Relaxed structures from a DFT study of these cases:
- aniline adsorbed on Si(110), with one H on each top Si atom
- the reaction aniline → NHPh* + H* (by N-H scission, opening one of the surface's Si-Si bonds) on Si(110), with one H on each top Si atom
- the reaction Si-H* + aniline → Si-NHPh* + H2 on Si(110), with one H on each top Si atom

They can include metastable forms and reference structures, such as a clean host or a free molecule. Learned potentials proposed many of the starting structures, and made any amorphous part.

A slab (C6H31NSi60), relaxed in r2SCAN+rVV10 with the first 24 atoms held:
98
Lattice="11.531 0 0 0 10.8715 0 0 0 30" pbc="T T F"
H 0 0.874 6
H 3.844 0.874 6
H 7.687 0.874 6
H 1.922 3.203 6
H 5.766 3.203 6
H 9.609 3.203 6
H 0 6.31 6
H 3.844 6.31 6
H 7.687 6.31 6
H 1.922 8.639 6
H 5.766 8.639 6
H 9.609 8.639 6
Si 0 0 7.214
Si 3.844 0 7.214
Si 7.687 0 7.214
Si 1.922 4.077 7.214
Si 5.766 4.077 7.214
Si 9.609 4.077 7.214
Si 0 5.436 7.214
Si 3.844 5.436 7.214
Si 7.687 5.436 7.214
Si 1.922 9.513 7.214
Si 5.766 9.513 7.214
Si 9.609 9.513 7.214
Si 0 1.358 9.13
Si 3.843 1.358 9.129
Si 7.688 1.358 9.129
Si 1.921 2.718 9.129
Si 5.766 2.715 9.123
Si 9.609 2.717 9.13
Si 0 6.795 9.13
Si 3.843 6.797 9.127
Si 7.688 6.797 9.127
Si 1.921 8.155 9.129
Si 5.766 8.154 9.13
Si 9.61 8.155 9.129
Si 0 -0.001 11.05
Si 3.844 0 11.05
Si 1.921 4.077 11.049
Si 5.765 4.079 11.034
Si 9.609 4.077 11.049
Si 0 5.436 11.05
Si 3.843 5.436 11.043
Si 7.687 5.436 11.044
Si 7.687 0 11.05
Si 1.922 9.512 11.05
Si 5.766 9.511 11.051
Si 9.609 9.512 11.05
Si 0 1.359 12.969
Si 3.849 1.365 12.966
Si 7.682 1.365 12.966
Si 1.922 2.718 12.97
Si 5.765 2.733 12.954
Si 9.608 2.718 12.97
Si 0 6.794 12.972
Si 3.844 6.787 12.968
Si 7.687 6.787 12.969
Si 5.765 8.149 12.971
Si 1.924 8.151 12.97
Si 9.606 8.151 12.97
Si 3.845 0.001 14.88
Si 7.685 0.001 14.88
Si 1.922 4.081 14.885
Si 5.765 4.068 14.885
Si 9.608 4.081 14.886
Si 0 5.424 14.882
Si 3.848 5.416 14.878
Si 7.682 5.416 14.879
Si 1.926 9.524 14.877
Si 5.765 9.527 14.877
Si 9.605 9.524 14.877
Si 0 10.862 14.879
H 5.765 3.12 16.031
H 0 0.863 16.094
H 3.847 0.873 16.095
H 7.683 0.873 16.095
H 1.921 3.205 16.097
H 9.61 3.205 16.098
H 0 6.299 16.096
H 3.832 6.322 16.067
H 7.698 6.319 16.072
H 1.93 8.653 16.094
H 5.766 8.654 16.095
H 9.601 8.653 16.094
H 4.924 6.873 18.007
H 6.596 6.865 18.024
C 4.539 4.346 18.426
C 6.948 4.334 18.449
H 3.601 4.892 18.396
H 7.892 4.87 18.437
C 5.748 5.055 18.395
N 5.755 6.439 18.379
H 3.591 2.434 18.529
C 6.934 2.95 18.533
C 4.537 2.962 18.509
H 5.726 1.169 18.621
C 5.732 2.25 18.559
H 7.875 2.413 18.572

A slab (C6H31NSi60), relaxed in r2SCAN+rVV10 with the first 24 atoms held:
98
Lattice="11.531 0 0 0 10.8715 0 0 0 30" pbc="T T F"
H 0 0.874 6
H 3.844 0.874 6
H 7.687 0.874 6
H 1.922 3.203 6
H 5.766 3.203 6
H 9.609 3.203 6
H 0 6.31 6
H 3.844 6.31 6
H 7.687 6.31 6
H 1.922 8.639 6
H 5.766 8.639 6
H 9.609 8.639 6
Si 0 0 7.214
Si 3.844 0 7.214
Si 7.687 0 7.214
Si 1.922 4.077 7.214
Si 5.766 4.077 7.214
Si 9.609 4.077 7.214
Si 0 5.436 7.214
Si 3.844 5.436 7.214
Si 7.687 5.436 7.214
Si 1.922 9.513 7.214
Si 5.766 9.513 7.214
Si 9.609 9.513 7.214
Si 0 1.359 9.13
Si 3.843 1.358 9.128
Si 7.688 1.358 9.128
Si 1.922 2.719 9.13
Si 5.766 2.716 9.121
Si 9.609 2.718 9.13
Si 0 6.795 9.129
Si 3.843 6.797 9.129
Si 7.688 6.797 9.129
Si 1.921 8.154 9.128
Si 5.766 8.154 9.131
Si 9.61 8.154 9.129
Si 1.923 4.08 11.05
Si 5.765 4.081 11.03
Si 9.608 4.08 11.05
Si 0 5.437 11.049
Si 3.845 5.44 11.049
Si 7.686 5.44 11.049
Si 1.922 9.51 11.05
Si 9.609 9.51 11.05
Si 0 10.87 11.05
Si 3.844 10.869 11.046
Si 7.688 10.869 11.046
Si 5.766 9.51 11.055
Si 5.766 2.727 12.942
Si 0 1.362 12.967
Si 3.847 1.363 12.958
Si 7.684 1.363 12.958
Si 1.924 2.719 12.969
Si 9.607 2.719 12.969
Si 0 6.793 12.972
Si 3.849 6.79 12.978
Si 7.682 6.79 12.979
Si 1.925 8.148 12.97
Si 9.606 8.148 12.97
Si 5.765 8.161 12.986
Si 3.842 0.008 14.876
Si 7.689 0.008 14.877
Si 1.924 4.082 14.885
Si 5.766 4.059 14.869
Si 9.607 4.081 14.885
Si 0 5.422 14.881
Si 3.854 5.413 14.887
Si 7.678 5.413 14.888
Si 1.926 9.526 14.873
Si 5.766 9.54 14.899
Si 9.605 9.526 14.873
Si 0 10.863 14.875
H 5.766 3.104 16.009
H 0 0.862 16.093
H 3.812 0.899 16.075
H 7.718 0.899 16.076
H 1.917 3.203 16.096
H 9.614 3.203 16.097
H 0 6.297 16.095
H 3.856 6.293 16.097
H 7.675 6.293 16.097
H 1.929 8.66 16.093
H 5.766 8.661 16.11
H 9.602 8.659 16.093
N 5.759 0.448 18.291
C 5.76 1.829 18.411
H 3.615 2.007 18.412
H 7.906 2.001 18.422
C 4.557 2.545 18.433
C 6.966 2.542 18.44
C 4.565 3.932 18.469
C 6.961 3.928 18.475
H 3.621 4.466 18.478
H 7.906 4.46 18.489
C 5.764 4.637 18.483
H 5.765 5.72 18.501
H 6.595 10.849 18.594
H 4.917 10.852 18.584

A slab (C6H31NSi60), relaxed in r2SCAN+rVV10 with the first 24 atoms held:
98
Lattice="11.531 0 0 0 10.8715 0 0 0 30" pbc="T T F"
H 0 0.874 6
H 3.844 0.874 6
H 7.687 0.874 6
H 1.922 3.203 6
H 5.766 3.203 6
H 9.609 3.203 6
H 0 6.31 6
H 3.844 6.31 6
H 7.687 6.31 6
H 1.922 8.639 6
H 5.766 8.639 6
H 9.609 8.639 6
Si 0 0 7.214
Si 3.844 0 7.214
Si 7.687 0 7.214
Si 1.922 4.077 7.214
Si 5.766 4.077 7.214
Si 9.609 4.077 7.214
Si 0 5.436 7.214
Si 3.844 5.436 7.214
Si 7.687 5.436 7.214
Si 1.922 9.513 7.214
Si 5.766 9.513 7.214
Si 9.609 9.513 7.214
Si -0.001 1.359 9.13
Si 3.843 1.359 9.129
Si 7.688 1.358 9.129
Si 1.921 2.717 9.129
Si 5.766 2.716 9.123
Si 9.609 2.718 9.13
Si 0 6.795 9.13
Si 3.843 6.798 9.125
Si 7.688 6.796 9.129
Si 1.921 8.155 9.129
Si 5.766 8.155 9.129
Si 9.61 8.155 9.13
Si 3.844 0 11.049
Si 1.921 4.078 11.048
Si 5.766 4.078 11.035
Si 3.844 5.436 11.039
Si 7.687 5.437 11.046
Si 1.921 9.514 11.049
Si -0.001 0.001 11.051
Si 7.688 0.001 11.051
Si 9.608 4.077 11.05
Si -0.001 5.436 11.051
Si 5.766 9.513 11.05
Si 9.609 9.511 11.051
Si -0.001 1.361 12.973
Si 3.849 1.364 12.966
Si 7.682 1.364 12.968
Si 1.924 2.719 12.969
Si 5.766 2.731 12.955
Si 9.607 2.72 12.973
Si 0 6.795 12.973
Si 3.844 6.791 12.958
Si 7.685 6.788 12.972
Si 1.924 8.152 12.968
Si 5.765 8.152 12.969
Si 9.605 8.151 12.971
Si 3.845 -0.001 14.88
Si 1.93 4.088 14.881
Si 5.765 4.072 14.88
Si 9.605 4.085 14.888
Si 0.001 5.423 14.883
Si 3.856 5.427 14.868
Si 7.68 5.423 14.888
Si 1.925 9.524 14.877
Si 5.763 9.522 14.88
Si 9.602 9.521 14.881
Si 7.682 10.87 14.882
Si 11.528 10.86 14.881
H 5.75 3.142 16.04
H 3.858 6.344 16.048
H 3.846 0.874 16.093
H 7.68 0.872 16.096
H 11.524 0.858 16.098
H 1.934 3.2 16.087
H 9.606 3.207 16.099
H 0.012 6.298 16.098
H 7.682 6.313 16.089
H 5.762 8.649 16.096
H 9.597 8.646 16.095
H 1.929 8.651 16.092
H 2.231 4.39 18.211
H 3.013 5.87 18.16
C 5.443 5.01 18.444
H 5.405 6.093 18.39
C 4.314 2.884 18.546
C 4.246 4.281 18.481
C 6.665 4.355 18.5
N 3.022 4.93 18.523
H 7.578 4.941 18.477
H 5.57 1.158 18.644
C 5.542 2.241 18.595
H 3.394 2.307 18.57
H 7.684 2.46 18.616
C 6.729 2.968 18.578

A slab (C6H31NSi60), relaxed in r2SCAN+rVV10 with the first 24 atoms held:
98
Lattice="11.531 0 0 0 10.8715 0 0 0 30" pbc="T T F"
H 0 0.874 6
H 3.844 0.874 6
H 7.687 0.874 6
H 1.922 3.203 6
H 5.766 3.203 6
H 9.609 3.203 6
H 0 6.31 6
H 3.844 6.31 6
H 7.687 6.31 6
H 1.922 8.639 6
H 5.766 8.639 6
H 9.609 8.639 6
Si 0 0 7.214
Si 3.844 0 7.214
Si 7.687 0 7.214
Si 1.922 4.077 7.214
Si 5.766 4.077 7.214
Si 9.609 4.077 7.214
Si 0 5.436 7.214
Si 3.844 5.436 7.214
Si 7.687 5.436 7.214
Si 1.922 9.513 7.214
Si 5.766 9.513 7.214
Si 9.609 9.513 7.214
Si 0 1.359 9.13
Si 3.844 1.358 9.128
Si 7.688 1.358 9.128
Si 1.922 2.718 9.13
Si 5.766 2.716 9.122
Si 9.609 2.718 9.13
Si 0 6.795 9.129
Si 3.843 6.797 9.128
Si 7.688 6.797 9.128
Si 1.921 8.154 9.129
Si 5.766 8.154 9.131
Si 9.61 8.155 9.129
Si 1.922 4.079 11.049
Si 5.765 4.081 11.03
Si 9.609 4.079 11.049
Si 0 5.437 11.049
Si 3.844 5.439 11.047
Si 7.687 5.439 11.047
Si 3.843 10.87 11.048
Si 7.688 10.87 11.048
Si 0 -0.001 11.05
Si 1.922 9.511 11.05
Si 5.766 9.51 11.054
Si 9.61 9.511 11.05
Si 5.766 2.734 12.947
Si 0 1.362 12.968
Si 3.848 1.369 12.958
Si 7.683 1.369 12.958
Si 1.922 2.722 12.971
Si 9.609 2.722 12.971
Si 0 6.792 12.973
Si 3.845 6.786 12.977
Si 7.686 6.785 12.977
Si 1.925 8.148 12.97
Si 5.766 8.15 12.977
Si 9.606 8.148 12.97
Si 3.842 0.003 14.869
Si 7.689 0.003 14.869
Si 1.924 4.083 14.888
Si 5.765 4.063 14.878
Si 9.607 4.082 14.888
Si 0 5.423 14.884
Si 3.853 5.415 14.89
Si 7.678 5.415 14.891
Si 1.925 9.524 14.874
Si 5.766 9.533 14.883
Si 9.607 9.524 14.874
Si 0 10.864 14.877
H 5.765 3.102 16.013
H 0 0.863 16.094
H 3.831 0.884 16.08
H 7.701 0.884 16.079
H 1.917 3.201 16.097
H 9.614 3.201 16.097
H -0.001 6.301 16.096
H 3.851 6.304 16.092
H 7.68 6.305 16.092
H 1.932 8.659 16.095
H 5.766 8.671 16.108
H 9.599 8.659 16.095
H 4.934 0.085 18.175
H 6.609 0.085 18.165
C 5.772 1.918 18.45
C 6.976 2.635 18.448
C 4.572 4.019 18.444
C 6.969 4.021 18.438
H 3.628 4.552 18.443
H 7.913 4.555 18.433
C 5.77 4.728 18.428
H 5.77 5.811 18.417
N 5.773 0.534 18.503
H 3.627 2.092 18.465
H 7.917 2.094 18.455
C 4.567 2.633 18.454

A slab (C6H31NSi60), relaxed in r2SCAN+rVV10 with the first 24 atoms held:
98
Lattice="11.531 0 0 0 10.8715 0 0 0 30" pbc="T T F"
H 0 0.874 6
H 3.844 0.874 6
H 7.687 0.874 6
H 1.922 3.203 6
H 5.766 3.203 6
H 9.609 3.203 6
H 0 6.31 6
H 3.844 6.31 6
H 7.687 6.31 6
H 1.922 8.639 6
H 5.766 8.639 6
H 9.609 8.639 6
Si 0 0 7.214
Si 3.844 0 7.214
Si 7.687 0 7.214
Si 1.922 4.077 7.214
Si 5.766 4.077 7.214
Si 9.609 4.077 7.214
Si 0 5.436 7.214
Si 3.844 5.436 7.214
Si 7.687 5.436 7.214
Si 1.922 9.513 7.214
Si 5.766 9.513 7.214
Si 9.609 9.513 7.214
Si 0 1.359 9.13
Si 3.844 1.361 9.122
Si 7.688 1.359 9.13
Si 1.922 2.719 9.128
Si 5.766 2.719 9.128
Si 9.61 2.719 9.13
Si -0.001 6.795 9.129
Si 3.844 6.795 9.13
Si 7.688 6.795 9.129
Si 1.921 8.152 9.129
Si 5.767 8.152 9.129
Si 9.609 8.154 9.129
Si 1.922 4.08 11.047
Si 5.766 4.079 11.046
Si 9.61 4.078 11.05
Si 7.688 5.438 11.05
Si 1.922 9.51 11.048
Si 5.765 9.51 11.048
Si 9.61 9.512 11.049
Si 0.001 10.87 11.049
Si 3.844 10.868 11.032
Si 7.687 10.87 11.049
Si 0 5.438 11.05
Si 3.844 5.439 11.054
Si 3.845 1.345 12.948
Si 0.001 1.356 12.971
Si 7.687 1.356 12.969
Si 1.926 2.71 12.957
Si 5.762 2.71 12.956
Si 9.609 2.715 12.968
Si 0.003 6.8 12.97
Si 3.844 6.799 12.977
Si 7.685 6.8 12.969
Si 1.924 8.163 12.978
Si 5.765 8.163 12.978
Si 9.61 8.157 12.973
Si 3.845 0.014 14.879
Si 1.92 4.074 14.869
Si 5.768 4.075 14.867
Si 9.609 4.084 14.877
Si 0.002 5.424 14.874
Si 3.844 5.415 14.881
Si 7.685 5.425 14.874
Si 1.932 9.534 14.891
Si 5.758 9.534 14.891
Si 9.61 9.526 14.884
Si 0.003 10.866 14.888
Si 7.686 10.867 14.887
H 3.842 0.968 16.02
H 7.694 0.878 16.095
H 11.528 0.875 16.097
H 1.908 3.191 16.077
H 5.779 3.192 16.076
H 9.609 3.214 16.094
H 0.01 6.29 16.095
H 3.845 6.276 16.107
H 7.677 6.29 16.094
H 1.932 8.648 16.095
H 5.761 8.645 16.093
H 9.61 8.649 16.096
H 4.645 4.045 18.119
H 2.971 3.994 18.157
C 5.129 0.126 18.445
C 5.094 1.512 18.433
H 6.018 2.08 18.415
C 3.869 2.191 18.444
H 6.089 10.493 18.433
C 2.733 0.055 18.494
C 2.686 1.441 18.48
H 1.73 1.953 18.498
N 3.829 3.575 18.478
H 3.984 9.173 18.478
C 3.952 10.255 18.469
H 1.806 10.366 18.52

A slab (C6H31NSi60), relaxed in r2SCAN+rVV10 with the first 24 atoms held:
98
Lattice="11.531 0 0 0 10.8715 0 0 0 30" pbc="T T F"
H 0 0.874 6
H 3.844 0.874 6
H 7.687 0.874 6
H 1.922 3.203 6
H 5.766 3.203 6
H 9.609 3.203 6
H 0 6.31 6
H 3.844 6.31 6
H 7.687 6.31 6
H 1.922 8.639 6
H 5.766 8.639 6
H 9.609 8.639 6
Si 0 0 7.214
Si 3.844 0 7.214
Si 7.687 0 7.214
Si 1.922 4.077 7.214
Si 5.766 4.077 7.214
Si 9.609 4.077 7.214
Si 0 5.436 7.214
Si 3.844 5.436 7.214
Si 7.687 5.436 7.214
Si 1.922 9.513 7.214
Si 5.766 9.513 7.214
Si 9.609 9.513 7.214
Si 0 1.36 9.129
Si 3.844 1.359 9.13
Si 7.687 1.361 9.123
Si 1.922 2.719 9.13
Si 5.765 2.719 9.129
Si 9.609 2.719 9.129
Si 0.001 6.794 9.129
Si 3.843 6.794 9.129
Si 7.686 6.794 9.13
Si 1.922 8.154 9.13
Si 5.765 8.152 9.128
Si 9.61 8.152 9.127
Si 0 -0.001 11.047
Si 9.609 4.078 11.049
Si 5.765 9.512 11.046
Si 9.609 9.512 11.043
Si 7.687 10.87 11.035
Si 3.844 0 11.051
Si 1.922 4.078 11.051
Si 5.764 4.077 11.05
Si 0 5.436 11.05
Si 3.843 5.438 11.051
Si 7.686 5.437 11.051
Si 1.922 9.513 11.05
Si 7.687 1.348 12.953
Si 3.846 1.357 12.974
Si 11.529 1.36 12.966
Si 1.923 2.716 12.971
Si 5.769 2.714 12.967
Si 9.603 2.714 12.965
Si 3.846 6.798 12.972
Si 7.685 6.798 12.972
Si 11.528 6.798 12.97
Si 1.921 8.154 12.973
Si 5.766 8.162 12.973
Si 9.607 8.159 12.966
Si 7.686 0.011 14.882
Si 1.922 4.087 14.879
Si 5.767 4.078 14.882
Si 9.606 4.078 14.879
Si 3.847 5.425 14.88
Si 7.686 5.425 14.882
Si 11.526 5.425 14.877
Si 1.923 9.525 14.883
Si 5.774 9.528 14.889
Si 9.598 9.529 14.876
Si 3.848 10.865 14.89
Si 11.527 10.864 14.878
H 7.697 0.949 16.035
H 3.84 0.87 16.102
H 11.529 0.881 16.084
H 1.92 3.214 16.094
H 5.767 3.202 16.094
H 9.607 3.204 16.093
H 3.848 6.295 16.096
H 7.688 6.296 16.099
H 11.524 6.296 16.094
H 5.773 8.633 16.086
H 9.599 8.626 16.069
H 1.915 8.653 16.1
H 10.295 9.279 18.234
H 11.028 10.784 18.29
H 7.903 8.982 18.429
H 5.695 10.071 18.429
C 6.483 1.197 18.503
C 8.893 1.354 18.547
H 5.511 1.674 18.5
C 7.646 1.959 18.543
C 7.832 10.065 18.459
C 6.589 10.682 18.462
C 9.005 10.829 18.51
H 9.794 1.958 18.585
H 7.584 3.041 18.567
N 10.247 10.221 18.588

A slab (C6H29NSi60), relaxed in r2SCAN+rVV10 with the first 24 atoms held:
96
Lattice="11.531 0 0 0 10.8715 0 0 0 30" pbc="T T F"
H 0 0.874 6
H 3.844 0.874 6
H 7.687 0.874 6
H 1.922 3.203 6
H 5.766 3.203 6
H 9.609 3.203 6
H 0 6.31 6
H 3.844 6.31 6
H 7.687 6.31 6
H 1.922 8.639 6
H 5.766 8.639 6
H 9.609 8.639 6
Si 0 0 7.214
Si 3.844 0 7.214
Si 7.687 0 7.214
Si 1.922 4.077 7.214
Si 5.766 4.077 7.214
Si 9.609 4.077 7.214
Si 0 5.436 7.214
Si 3.844 5.436 7.214
Si 7.687 5.436 7.214
Si 1.922 9.513 7.214
Si 5.766 9.513 7.214
Si 9.609 9.513 7.214
Si 0 1.36 9.128
Si 3.844 1.358 9.13
Si 7.688 1.358 9.13
Si 1.923 2.717 9.128
Si 5.766 2.716 9.129
Si 9.609 2.717 9.128
Si 0 6.794 9.13
Si 3.844 6.796 9.127
Si 7.688 6.796 9.127
Si 1.922 8.155 9.129
Si 5.766 8.155 9.129
Si 9.61 8.155 9.129
Si 0 0.005 11.048
Si 1.924 4.072 11.049
Si 5.766 4.079 11.046
Si 9.608 4.072 11.049
Si 0 5.427 11.044
Si 3.843 5.434 11.042
Si 7.689 5.434 11.043
Si 1.92 9.516 11.047
Si 5.766 9.517 11.047
Si 9.611 9.516 11.046
Si 3.844 0.004 11.053
Si 7.687 0.003 11.052
Si 0 1.36 12.972
Si 3.844 1.361 12.978
Si 7.687 1.361 12.977
Si 1.923 2.721 12.977
Si 5.766 2.73 12.974
Si 9.609 2.721 12.977
Si 0 6.779 12.964
Si 3.844 6.794 12.956
Si 7.688 6.795 12.956
Si 1.917 8.143 12.955
Si 9.615 8.143 12.954
Si 5.766 8.152 12.961
Si 1.928 4.089 14.889
Si 5.766 4.093 14.897
Si 9.602 4.089 14.889
Si 0 5.423 14.885
Si 3.839 5.445 14.875
Si 7.691 5.447 14.876
Si 1.912 9.497 14.87
Si 5.766 9.511 14.879
Si 9.622 9.497 14.869
Si 3.83 10.838 14.873
Si 7.703 10.837 14.871
Si 0.001 10.854 14.876
H 5.784 1.992 16.017
H 0.001 0.846 16.096
H 3.805 0.822 16.101
H 7.73 0.821 16.098
H 1.937 3.214 16.101
H 9.593 3.215 16.101
H 0 6.308 16.089
H 3.809 6.354 16.061
H 7.722 6.354 16.064
H 1.913 8.627 16.085
H 5.767 8.636 16.093
H 9.619 8.627 16.084
N 5.768 2.977 16.233
H 5.743 5.381 17.419
C 5.766 3.232 17.601
H 5.791 1.147 18.128
C 5.751 4.538 18.101
C 5.778 2.164 18.507
C 5.748 4.763 19.471
H 5.735 5.782 19.838
C 5.775 2.401 19.872
C 5.759 3.701 20.367
H 5.786 1.56 20.556
H 5.755 3.882 21.434
